Relaxed structures from a DFT study of interstitial H in amorphous In-Ga-Zn oxide (In:Ga:Zn = 3:1:1)

They can include metastable forms and reference structures, such as a clean host or a free molecule. Learned potentials proposed many of the starting structures, and made any amorphous part.

A periodic cell (Ga14HIn42O98Zn14, charge -1), relaxed in HSE06:
169
Lattice="13.011 0 0 0 13.011 0 0 0 13.011" pbc="T T T"
Zn 1.091 8.153 0.149
O 5.104 9.775 0.206
In 6.114 0.895 0.53
In 1.401 2.882 0.493
O 12.563 9.402 0.465
O 2.588 4.656 0.759
In 8.809 11.268 0.796
In 11.166 3.313 0.869
O 5.945 4.928 0.869
Ga 3.638 10.802 0.918
O 12.797 0.218 1.012
Zn 6.55 8.61 0.95
In 4.36 3.474 1.196
In 0.297 11.265 1.195
Zn 10.942 8.688 1.288
In 7.552 3.612 1.419
O 9.511 4.53 1.49
O 2.242 11.851 1.541
O 10.104 1.582 1.602
O 8.054 9.55 1.743
O 4.84 12.307 1.657
O 7.6 12.745 1.697
O 10.634 11.346 1.824
O 12.931 3.089 1.911
O 1.4 7.526 1.943
O 5.936 2.342 2.034
Zn 11.319 0.23 2.174
O 2.63 2.209 2.165
In 2.304 5.816 2.505
O 5.792 7.679 2.545
H 7.501 5.406 2.638
O 3.414 9.661 2.557
In 3.192 0.267 2.709
Zn 8.667 1.046 2.731
Ga 5.951 5.831 2.784
O 4.185 4.967 2.942
O 10.669 8.714 3.13
O 0.122 10.511 3.154
O 8.235 2.924 3.285
In 6.249 12.191 3.295
Ga 4.821 8.957 3.437
In 1.62 9.026 3.471
In 1.089 2.577 3.66
In 8.108 8.902 3.771
In 10.959 10.684 3.78
O 1.48 4.584 3.912
O 11.437 5.347 3.883
O 6.131 10.208 3.908
In 9.752 4.213 3.995
O 8.76 6.916 4.142
O 11.733 12.802 4.072
O 4.691 0.235 4.222
Zn 10.675 7.122 4.153
O 1.677 0.492 4.288
O 7.832 0.236 4.396
O 8.991 10.668 4.462
O 5.936 5.566 4.651
O 1.686 7.258 4.651
In 0.523 11.832 4.896
In 4.333 4.342 5.013
In 0.19 5.736 5.044
O 10.02 2.444 5.144
In 7.755 2.202 5.186
O 4.287 8.641 5.163
O 3.172 2.609 5.339
O 1.482 10.039 5.384
O 0.046 2.468 5.55
In 11.389 1.044 5.736
Ga 4.488 1.282 5.678
O 8.419 4.293 5.73
In 7.549 6.256 5.745
Ga 8.37 11.836 5.729
O 11.921 7.358 5.755
O 7.239 8.434 5.797
O 11.765 10.649 5.838
O 5.776 2.611 5.976
In 5.65 9.869 6.156
In 2.963 7.605 6.343
O 6.617 11.757 6.337
In 1.704 1.369 6.448
O 3.536 5.566 6.466
In 12.994 9.035 6.452
O 9.864 12.711 6.516
O 0.154 12.97 6.804
O 10.923 4.704 6.945
O 3.52 0.411 7.011
O 0.608 5.208 6.993
Ga 9.526 3.502 7.12
O 8.122 1.986 7.264
O 8.901 10.543 7.34
Ga 10.669 10.98 7.338
O 9.002 6.795 7.367
In 12.521 3.519 7.53
O 6.543 5.471 7.489
In 11.071 6.642 7.535
O 1.361 8.067 7.611
O 4.027 10.399 7.64
O 10.914 2.112 7.688
In 8.237 8.686 7.742
In 6.611 3.389 7.881
In 2.409 4.623 7.898
O 11.288 9.098 7.898
O 1.474 2.724 8.092
O 4.263 7.572 8.085
O 6.399 9.53 8.205
Zn 6.727 11.484 8.272
Ga 3.619 12.084 8.322
In 9.464 0.741 8.395
Ga 5.059 5.978 8.468
O 4.471 4.14 8.617
O 8.584 4.039 8.741
Zn 0.018 12.608 8.777
O 10.984 11.99 8.905
Ga 4.63 9.174 8.969
O 1.959 12.008 9.194
In 8.08 5.944 9.318
O 5.205 12.256 9.337
O 8.025 12.504 9.317
O 11.826 6.865 9.51
O 12.377 3.762 9.64
O 2.245 5.775 9.608
In 1.463 7.727 9.648
O 8.762 7.879 9.704
Ga 11.516 8.709 9.662
O 6.329 2.52 9.84
O 6.111 6.294 9.947
Zn 6.451 0.609 10.069
O 3.331 1.835 10.148
O 12.766 0.926 10.169
In 1.298 2.373 10.218
O 2.982 9.074 10.155
O 9.455 1.698 10.327
Zn 11.262 2.343 10.325
Ga 4.584 3.132 10.259
O 0.161 9.333 10.256
In 9.418 11.574 10.553
O 5.393 9.282 10.673
Zn 8.148 3.119 10.84
O 10.464 9.733 10.808
In 1.976 10.828 10.941
In 12.606 5.35 10.979
O 8.17 5.038 11.384
O 4.481 4.391 11.536
O 1.174 3.965 11.623
In 8.611 8.569 11.616
In 5.743 11.09 11.553
In 2.699 5.499 11.737
O 0.971 6.861 11.679
Zn 3.363 0.66 11.805
Zn 12.081 10.172 11.779
O 6.565 12.898 11.833
Ga 4.001 8.741 11.878
O 7.953 10.498 11.864
O 0.265 11.673 11.913
O 3.665 11.767 11.937
In 5.965 5.903 11.982
Ga 12.794 0.506 12.161
O 1.497 1.317 12.171
O 11.516 1.957 12.274
O 4.099 6.986 12.275
O 9.94 12.366 12.338
O 11.247 4.896 12.433
Zn 9.545 1.227 12.535
O 7.343 7.324 12.724
O 2.463 9.551 12.731
O 4.42 1.891 12.815
O 7.908 2.334 12.764
In 9.423 5.842 12.869
O 10.119 7.76 12.852

A periodic cell (Ga14HIn42O98Zn14, charge -1), relaxed in r2SCAN:
169
Lattice="13.011 0 0 0 13.011 0 0 0 13.011" pbc="T T T"
Zn 1.024 8.174 0.123
O 5.1 9.771 0.19
In 6.153 0.787 0.419
In 1.504 2.856 0.485
O 12.52 9.444 0.45
In 8.756 11.363 0.725
O 2.475 4.879 0.798
In 11.184 3.325 0.857
Zn 6.574 8.687 0.902
Ga 3.622 10.832 0.859
O 12.781 0.261 1.02
In 4.282 3.717 1.103
O 6.17 5.118 1.15
In 0.273 11.294 1.208
In 7.545 3.47 1.288
Zn 10.899 8.825 1.32
O 10.054 1.623 1.529
O 9.445 4.527 1.546
O 2.237 11.844 1.581
O 4.85 12.357 1.601
O 5.74 2.377 1.668
O 8.019 9.644 1.728
O 10.612 11.314 1.769
O 7.676 12.882 1.761
O 12.967 3.143 1.857
O 1.197 7.605 1.945
Zn 11.252 0.239 2.118
O 2.602 2.235 2.296
O 3.407 9.622 2.497
In 2.117 5.908 2.581
O 5.928 7.764 2.611
In 3.185 0.289 2.734
Ga 5.77 5.943 2.787
Zn 8.829 1.178 2.943
O 4.073 5.099 2.953
O 10.468 8.724 3.163
O 0.046 10.495 3.158
O 7.911 3.074 3.267
In 6.292 12.245 3.269
Ga 4.821 9.026 3.427
In 1.595 9.052 3.448
In 1.015 2.576 3.651
In 8.129 8.867 3.707
In 9.645 4.278 3.832
In 10.883 10.724 3.774
O 11.437 5.325 3.867
O 6.088 10.282 3.934
O 1.47 4.564 3.988
O 8.731 6.693 3.975
O 11.7 12.79 4.01
Zn 10.667 7.083 4.098
O 4.714 0.281 4.204
O 1.661 0.461 4.328
O 8.909 10.708 4.445
O 7.78 0.284 4.461
O 9.947 2.212 4.496
O 6.119 5.335 4.473
O 1.714 7.22 4.596
In 0.479 11.825 4.891
In 4.322 4.295 4.964
In 0.152 5.705 5.096
O 4.323 8.589 5.143
In 7.724 2.273 5.203
O 3.15 2.591 5.394
O 1.5 10.037 5.365
O 12.99 2.472 5.523
In 11.3 1.11 5.611
Ga 4.477 1.264 5.704
O 8.56 4.253 5.739
In 7.585 6.213 5.707
O 11.91 7.374 5.708
O 7.286 8.398 5.704
Ga 8.319 11.871 5.737
O 11.739 10.648 5.815
O 5.733 2.642 5.975
In 5.65 9.881 6.141
In 2.968 7.552 6.318
In 1.675 1.323 6.435
In 12.998 9.045 6.429
O 6.578 11.79 6.386
O 3.643 5.523 6.478
O 9.847 12.747 6.481
O 0.109 12.949 6.8
O 3.529 0.384 7.037
O 10.958 4.784 6.984
O 0.705 5.211 7.03
O 8.119 2.083 7.272
Ga 9.504 3.652 7.273
O 9.002 6.796 7.312
O 8.905 10.569 7.318
Ga 10.667 11.032 7.308
O 10.823 2.202 7.496
In 12.533 3.539 7.508
O 6.564 5.464 7.458
In 11.08 6.732 7.554
O 1.366 8.058 7.582
In 8.258 8.698 7.695
O 4.037 10.405 7.658
In 6.499 3.37 7.911
In 2.51 4.511 7.925
O 11.293 9.075 7.882
O 4.296 7.579 8.026
O 1.42 2.683 8.053
O 6.418 9.53 8.174
Zn 6.698 11.517 8.312
In 9.443 0.774 8.36
Ga 3.634 12.081 8.365
Ga 5.045 5.966 8.452
O 4.528 4.141 8.732
Zn 0.011 12.621 8.762
O 8.636 4.102 8.86
O 10.982 12.005 8.88
Ga 4.644 9.15 8.96
O 1.967 12.038 9.226
In 8.04 5.992 9.312
O 7.997 12.55 9.303
O 11.917 6.905 9.522
O 5.204 12.232 9.452
O 12.363 3.777 9.634
O 2.372 5.771 9.606
In 1.461 7.687 9.622
O 8.831 7.875 9.662
Ga 11.588 8.755 9.658
O 6.435 2.541 9.82
O 6.085 6.362 9.936
O 3.235 1.981 10.041
O 12.712 0.93 10.134
O 3.004 9.032 10.142
In 1.229 2.415 10.21
Zn 6.413 0.635 10.332
O 9.489 1.702 10.279
Zn 11.258 2.372 10.333
O 0.217 9.388 10.252
In 9.374 11.587 10.527
Ga 4.706 2.953 10.554
O 5.425 9.225 10.661
Zn 8.179 3.147 10.77
O 10.491 9.744 10.77
In 1.942 10.779 10.927
In 12.58 5.365 11.019
O 8.083 5.056 11.456
In 5.765 11.061 11.502
Zn 3.318 0.618 11.58
O 1.158 4 11.64
In 8.736 8.535 11.598
In 2.719 5.511 11.741
O 0.976 6.884 11.657
O 5.064 1.461 11.765
O 4.615 4.352 11.789
Zn 12.019 10.261 11.792
O 8.024 10.406 11.839
Ga 4.002 8.723 11.866
O 0.266 11.684 11.931
O 3.667 11.734 11.949
O 6.974 12.634 11.945
In 6.041 5.954 11.991
Ga 12.781 0.506 12.144
O 1.495 1.259 12.109
O 11.533 1.976 12.256
O 4.157 6.976 12.309
O 10.047 12.358 12.289
O 11.156 4.893 12.421
Zn 9.583 1.211 12.485
O 7.954 2.303 12.635
O 2.449 9.526 12.72
O 7.415 7.348 12.768
In 9.364 5.88 12.943
O 10.195 7.759 12.898
H 3.368 2.552 12.993

A periodic cell (Ga14HIn42O98Zn14, charge -1), relaxed in HSE06:
169
Lattice="13.011 0 0 0 13.011 0 0 0 13.011" pbc="T T T"
Zn 1.04 8.172 0.124
O 5.092 9.778 0.193
In 6.146 0.788 0.417
O 12.532 9.451 0.443
In 1.524 2.881 0.489
In 8.749 11.344 0.747
In 11.191 3.303 0.832
O 2.503 4.895 0.798
Zn 6.567 8.677 0.919
Ga 3.625 10.84 0.862
O 12.775 0.224 1.004
In 4.303 3.733 1.099
O 6.167 5.114 1.159
In 0.304 11.284 1.198
In 7.552 3.476 1.297
Zn 10.936 8.775 1.315
O 9.458 4.513 1.535
O 10.07 1.621 1.55
O 5.754 2.388 1.649
O 2.248 11.864 1.561
O 4.845 12.374 1.605
O 12.962 3.119 1.832
O 8 9.644 1.756
O 10.579 11.331 1.799
O 7.654 12.865 1.757
O 1.237 7.607 1.95
Zn 11.263 0.219 2.12
O 2.579 2.227 2.301
O 3.395 9.658 2.522
In 2.129 5.906 2.581
O 5.85 7.761 2.596
In 3.172 0.296 2.737
Ga 5.751 5.947 2.786
Zn 8.809 1.143 2.927
O 4.066 5.086 2.979
O 0.076 10.512 3.145
O 10.553 8.725 3.155
O 7.942 3.043 3.263
In 6.269 12.25 3.27
Ga 4.804 9.042 3.442
In 1.594 9.053 3.455
In 1 2.583 3.639
In 8.109 8.909 3.739
In 9.707 4.163 3.833
In 10.908 10.71 3.773
O 1.386 4.582 3.933
O 11.392 5.321 3.907
O 6.085 10.289 3.937
O 8.684 6.834 3.992
O 11.714 12.776 4.028
Zn 10.625 7.083 4.11
O 4.704 0.292 4.197
O 1.665 0.46 4.335
O 7.764 0.27 4.463
O 9.951 2.155 4.517
O 6.137 5.336 4.459
O 8.944 10.696 4.465
O 1.707 7.227 4.603
In 0.486 11.827 4.897
In 4.367 4.3 4.987
In 0.143 5.724 5.093
In 7.738 2.257 5.205
O 4.302 8.618 5.157
O 3.166 2.615 5.393
O 1.471 10.032 5.365
O 12.988 2.464 5.509
In 11.318 1.081 5.632
Ga 4.47 1.275 5.695
O 8.597 4.255 5.707
In 7.597 6.221 5.694
O 11.904 7.366 5.725
O 7.245 8.409 5.743
Ga 8.326 11.858 5.74
O 11.746 10.644 5.828
O 5.75 2.633 5.973
In 5.646 9.88 6.158
In 2.965 7.554 6.318
In 1.676 1.345 6.421
In 12.992 9.035 6.434
O 6.59 11.768 6.389
O 3.63 5.53 6.461
O 9.839 12.743 6.496
O 0.122 12.966 6.794
O 3.522 0.395 7.023
O 0.707 5.184 6.999
O 10.955 4.787 7.051
O 8.126 2.096 7.266
Ga 9.502 3.652 7.271
O 8.989 6.81 7.319
O 8.914 10.547 7.318
Ga 10.666 11.023 7.315
O 6.557 5.451 7.417
O 10.826 2.201 7.491
In 12.535 3.54 7.513
In 11.06 6.742 7.56
O 1.365 8.05 7.579
In 8.23 8.701 7.703
O 4.041 10.412 7.659
In 6.505 3.377 7.911
In 2.507 4.525 7.916
O 11.306 9.065 7.889
O 1.426 2.696 8.044
O 4.287 7.573 8.034
O 6.409 9.538 8.194
Zn 6.697 11.522 8.317
In 9.44 0.773 8.359
Ga 5.063 5.967 8.429
Ga 3.632 12.089 8.35
O 4.526 4.157 8.711
O 8.602 4.111 8.84
Zn 0.018 12.623 8.759
O 10.987 11.999 8.88
Ga 4.635 9.153 8.958
O 1.975 12.024 9.219
In 8.055 5.997 9.315
O 8.018 12.537 9.308
O 5.197 12.249 9.434
O 11.884 6.893 9.528
O 12.388 3.767 9.642
O 2.329 5.761 9.604
In 1.471 7.69 9.617
O 8.807 7.88 9.671
Ga 11.587 8.744 9.662
O 6.423 2.543 9.809
O 6.105 6.343 9.914
O 12.747 0.937 10.137
O 3.23 2.005 10.052
O 2.996 9.034 10.14
In 1.236 2.435 10.211
Zn 6.388 0.633 10.331
O 9.493 1.72 10.255
Zn 11.276 2.35 10.331
O 0.218 9.368 10.25
In 9.367 11.57 10.54
Ga 4.707 2.961 10.557
O 5.401 9.248 10.662
Zn 8.173 3.144 10.769
O 10.495 9.739 10.774
In 1.954 10.78 10.919
In 12.594 5.363 11.009
O 8.099 5.067 11.452
In 5.751 11.06 11.515
Zn 3.318 0.628 11.58
O 1.169 4.009 11.648
In 8.726 8.528 11.604
In 2.721 5.513 11.732
O 0.977 6.879 11.651
O 5.061 1.477 11.773
O 4.622 4.37 11.773
Zn 12.041 10.259 11.777
Ga 3.997 8.732 11.867
O 8.028 10.397 11.858
O 0.286 11.685 11.912
O 3.665 11.736 11.937
O 6.939 12.629 11.94
In 6.041 5.967 11.969
Ga 12.81 0.507 12.144
O 1.503 1.288 12.122
O 11.526 1.948 12.252
O 4.157 6.979 12.268
O 10.003 12.346 12.299
O 11.179 4.879 12.413
Zn 9.582 1.201 12.495
O 7.968 2.316 12.646
O 2.454 9.534 12.716
O 7.389 7.357 12.751
In 9.389 5.851 12.926
O 10.167 7.736 12.902
H 3.385 2.577 13.007

A periodic cell (Ga14HIn42O98Zn14, charge -1), relaxed in r2SCAN:
169
Lattice="13.011 0 0 0 13.011 0 0 0 13.011" pbc="T T T"
Zn 1.085 8.132 0.234
O 5.134 9.764 0.152
In 6.185 0.75 0.393
In 1.319 2.906 0.504
O 12.544 9.372 0.498
O 2.656 4.643 0.789
In 8.87 11.342 0.77
In 4.361 3.38 0.914
In 11.18 3.379 0.945
Zn 6.606 8.695 0.895
Ga 3.634 10.769 0.866
O 12.808 0.274 1.038
O 6.06 5.078 1.126
In 0.206 11.276 1.237
In 7.563 3.538 1.316
Zn 10.893 8.747 1.322
O 9.446 4.574 1.547
O 10.065 1.64 1.563
O 2.212 11.747 1.569
O 4.849 12.307 1.573
O 5.934 2.245 1.736
O 8.137 9.591 1.657
O 7.7 12.824 1.708
O 10.736 11.323 1.77
O 2.63 2.113 1.992
O 12.947 3.167 1.999
O 1.327 7.514 2.035
Zn 11.307 0.304 2.175
In 2.739 6.042 2.461
O 3.487 9.593 2.483
O 6.133 7.804 2.635
In 3.156 0.215 2.675
Ga 5.418 6.008 2.714
Zn 8.806 1.227 2.942
H 5.248 3.084 3.085
O 4.532 3.756 3.135
O 10.447 8.677 3.162
O 0.062 10.454 3.179
In 6.287 12.256 3.24
O 7.902 3.143 3.316
Ga 4.899 8.974 3.407
In 1.676 9.078 3.453
In 1.298 2.707 3.682
In 8.142 8.82 3.655
In 10.923 10.682 3.779
In 9.617 4.354 3.901
O 1.801 4.737 3.896
O 11.499 5.288 3.867
O 6.11 10.296 3.91
O 8.813 6.533 4.042
O 11.718 12.78 4.023
O 4.701 0.32 4.146
Zn 10.709 7.055 4.134
O 1.675 0.523 4.258
O 7.782 0.298 4.419
O 8.926 10.706 4.366
O 9.932 2.245 4.517
O 5.892 5.597 4.468
O 1.505 7.492 4.882
In 0.505 11.864 4.878
In 0.27 5.731 4.952
In 4.353 4.296 5.129
O 4.344 8.581 5.124
In 7.722 2.259 5.237
O 3.07 2.582 5.432
O 1.6 10.169 5.356
O 0.032 2.532 5.497
In 11.335 1.157 5.57
Ga 4.423 1.252 5.67
In 7.503 6.196 5.686
O 11.88 7.336 5.718
O 7.34 8.391 5.652
Ga 8.365 11.856 5.682
O 8.487 4.224 5.811
O 11.801 10.589 5.797
O 5.693 2.616 6.015
In 5.683 9.876 6.089
In 0.109 8.958 6.282
O 6.618 11.779 6.335
In 3.002 7.623 6.392
O 9.89 12.73 6.429
In 1.646 1.341 6.464
O 3.612 5.558 6.566
O 0.086 12.984 6.793
O 0.678 5.201 6.941
O 3.496 0.347 7
O 10.88 4.782 7.126
O 8.935 10.549 7.248
O 8.073 2.019 7.322
Ga 9.445 3.637 7.333
Ga 10.714 10.965 7.276
O 6.484 5.404 7.432
O 8.946 6.747 7.352
O 10.812 2.207 7.472
In 12.508 3.564 7.488
In 11.062 6.753 7.548
O 4.045 10.359 7.622
O 1.389 8.13 7.658
In 8.294 8.683 7.662
In 2.431 4.55 7.947
O 11.274 9.053 7.875
In 6.465 3.331 7.974
O 1.407 2.696 8.1
O 4.31 7.56 8.076
O 6.438 9.492 8.12
Zn 6.75 11.448 8.242
In 9.509 0.732 8.309
Ga 3.613 12.035 8.313
Ga 5.01 5.916 8.467
O 4.471 4.081 8.769
O 11.009 11.982 8.845
Zn 0.02 12.599 8.763
O 8.495 4.052 8.899
Ga 4.67 9.146 8.946
O 1.954 11.995 9.2
O 8.058 12.486 9.234
In 8.022 6.002 9.334
O 5.219 12.192 9.349
O 11.917 6.911 9.537
O 12.371 3.762 9.646
O 2.312 5.77 9.637
Ga 11.574 8.764 9.648
In 1.449 7.706 9.671
O 8.801 7.9 9.677
O 6.337 2.454 9.922
Zn 6.52 0.56 10
O 6.059 6.285 9.955
O 3.271 1.808 10.08
O 12.728 0.899 10.177
In 1.255 2.38 10.22
O 3.022 9.043 10.154
O 9.508 1.666 10.253
O 0.202 9.383 10.287
Zn 11.272 2.361 10.368
In 9.452 11.628 10.529
Ga 4.623 2.93 10.58
O 5.463 9.204 10.635
Zn 8.183 3.117 10.797
O 10.5 9.767 10.789
In 1.938 10.772 10.936
In 12.583 5.371 11.011
O 8.091 5.045 11.463
In 5.767 11.051 11.462
O 1.169 3.99 11.644
In 8.694 8.609 11.597
Zn 3.29 0.572 11.69
O 4.561 4.359 11.746
O 0.988 6.871 11.72
O 6.735 12.799 11.734
In 2.717 5.509 11.77
Ga 4.022 8.712 11.847
Zn 12.071 10.163 11.829
O 8.011 10.523 11.833
O 3.672 11.721 11.921
In 6.029 5.93 12.029
O 0.261 11.667 11.962
Ga 12.792 0.5 12.173
O 1.504 1.319 12.162
O 11.57 2.021 12.308
O 4.15 6.973 12.326
O 10.049 12.411 12.31
O 4.602 1.843 12.391
Zn 9.611 1.257 12.543
O 11.194 4.91 12.457
O 7.969 2.327 12.65
O 7.412 7.359 12.731
O 2.475 9.5 12.726
O 10.186 7.782 12.842
In 9.379 5.899 12.908

A periodic cell (Ga14HIn42O98Zn14, charge -1), relaxed in HSE06:
169
Lattice="13.011 0 0 0 13.011 0 0 0 13.011" pbc="T T T"
O 5.12 9.776 0.148
Zn 1.087 8.126 0.23
In 6.148 0.748 0.419
In 1.349 2.933 0.506
O 12.548 9.38 0.494
O 2.682 4.647 0.776
In 8.833 11.342 0.777
In 11.183 3.347 0.927
In 4.389 3.415 0.91
Zn 6.591 8.694 0.906
Ga 3.631 10.769 0.874
O 12.789 0.221 1.023
O 6.064 5.081 1.121
In 0.242 11.256 1.228
In 7.572 3.552 1.317
Zn 10.88 8.793 1.328
O 9.466 4.559 1.526
O 10.072 1.62 1.571
O 2.223 11.758 1.572
O 4.84 12.323 1.589
O 5.946 2.27 1.725
O 8.109 9.603 1.679
O 7.67 12.821 1.716
O 10.69 11.282 1.777
O 2.615 2.117 2.011
O 12.944 3.142 1.964
O 1.351 7.518 2.032
Zn 11.296 0.254 2.16
In 2.727 6.025 2.473
O 3.475 9.601 2.503
O 6.104 7.812 2.642
In 3.146 0.228 2.684
Ga 5.407 6.013 2.715
Zn 8.791 1.234 2.939
H 5.239 3.072 3.074
O 4.537 3.75 3.146
O 10.44 8.68 3.177
O 0.064 10.458 3.168
O 7.921 3.144 3.313
In 6.272 12.263 3.258
Ga 4.887 8.981 3.424
In 1.664 9.073 3.456
In 1.272 2.706 3.67
In 8.148 8.838 3.662
O 1.723 4.733 3.845
In 10.925 10.677 3.788
In 9.623 4.348 3.905
O 11.487 5.283 3.902
O 6.089 10.311 3.923
O 8.817 6.519 4.047
O 11.71 12.767 4.031
O 4.69 0.324 4.149
Zn 10.704 7.055 4.146
O 1.669 0.521 4.26
O 7.77 0.303 4.428
O 8.936 10.705 4.381
O 9.929 2.238 4.526
O 5.911 5.594 4.456
O 1.502 7.488 4.878
In 0.499 11.867 4.881
In 0.265 5.734 4.956
In 4.417 4.28 5.146
O 4.346 8.585 5.145
In 7.748 2.261 5.243
O 1.569 10.164 5.345
O 3.084 2.594 5.441
O 0.027 2.517 5.489
In 11.331 1.153 5.568
O 7.35 8.387 5.639
Ga 4.419 1.258 5.67
In 7.513 6.193 5.677
O 11.883 7.335 5.737
Ga 8.369 11.857 5.686
O 8.511 4.224 5.813
O 11.8 10.582 5.806
O 5.712 2.603 6.018
In 5.693 9.873 6.091
In 0.109 8.954 6.29
O 6.632 11.76 6.342
In 3.002 7.601 6.38
O 9.885 12.73 6.439
In 1.649 1.356 6.453
O 3.587 5.544 6.525
O 0.107 12.989 6.786
O 0.674 5.174 6.92
O 3.493 0.353 6.997
O 10.879 4.782 7.211
O 8.083 2.03 7.325
Ga 9.447 3.634 7.345
O 8.943 10.535 7.255
Ga 10.715 10.958 7.284
O 6.457 5.381 7.376
O 8.937 6.756 7.366
O 10.816 2.203 7.464
In 12.509 3.558 7.495
In 11.053 6.759 7.553
O 1.396 8.118 7.646
O 4.062 10.367 7.621
In 8.288 8.682 7.661
In 2.431 4.56 7.931
O 11.284 9.047 7.883
In 6.475 3.338 7.975
O 1.416 2.706 8.093
O 4.293 7.54 8.086
O 6.434 9.475 8.11
Zn 6.748 11.44 8.249
In 9.509 0.729 8.31
Ga 3.621 12.04 8.306
Ga 5.04 5.915 8.457
O 4.471 4.1 8.76
O 11.005 11.98 8.847
Zn 0.034 12.602 8.756
O 8.466 4.069 8.89
Ga 4.66 9.141 8.934
O 1.968 11.98 9.193
O 8.07 12.477 9.247
O 5.225 12.2 9.342
In 8.064 6.013 9.36
O 11.891 6.9 9.543
O 2.265 5.757 9.626
O 12.398 3.745 9.655
In 1.459 7.708 9.659
O 8.8 7.916 9.684
Ga 11.571 8.752 9.653
O 6.329 2.453 9.91
O 6.099 6.268 9.934
Zn 6.53 0.556 10.017
O 3.266 1.837 10.098
O 3.012 9.044 10.149
O 12.761 0.901 10.178
O 9.512 1.687 10.225
In 1.259 2.397 10.219
O 0.204 9.364 10.278
Zn 11.29 2.337 10.369
In 9.45 11.604 10.534
Ga 4.628 2.947 10.573
O 5.437 9.235 10.624
Zn 8.188 3.129 10.794
O 10.507 9.762 10.797
In 1.953 10.776 10.928
In 12.607 5.364 10.998
O 8.134 5.082 11.459
In 5.747 11.06 11.467
O 1.189 3.996 11.646
In 8.681 8.604 11.604
Zn 3.288 0.597 11.707
O 4.577 4.38 11.727
O 0.997 6.865 11.71
In 2.725 5.513 11.751
Ga 4.015 8.724 11.841
Zn 12.096 10.163 11.814
O 8.001 10.514 11.832
O 6.696 12.803 11.762
O 0.284 11.667 11.944
O 3.665 11.735 11.916
In 6.034 5.949 12.012
Ga 12.815 0.499 12.175
O 1.501 1.343 12.178
O 11.56 1.99 12.306
O 4.151 6.978 12.278
O 9.992 12.399 12.314
O 4.598 1.87 12.409
Zn 9.6 1.25 12.548
O 11.235 4.9 12.455
O 7.99 2.364 12.649
O 7.371 7.388 12.707
O 2.477 9.508 12.722
In 9.435 5.881 12.9
O 10.143 7.787 12.875
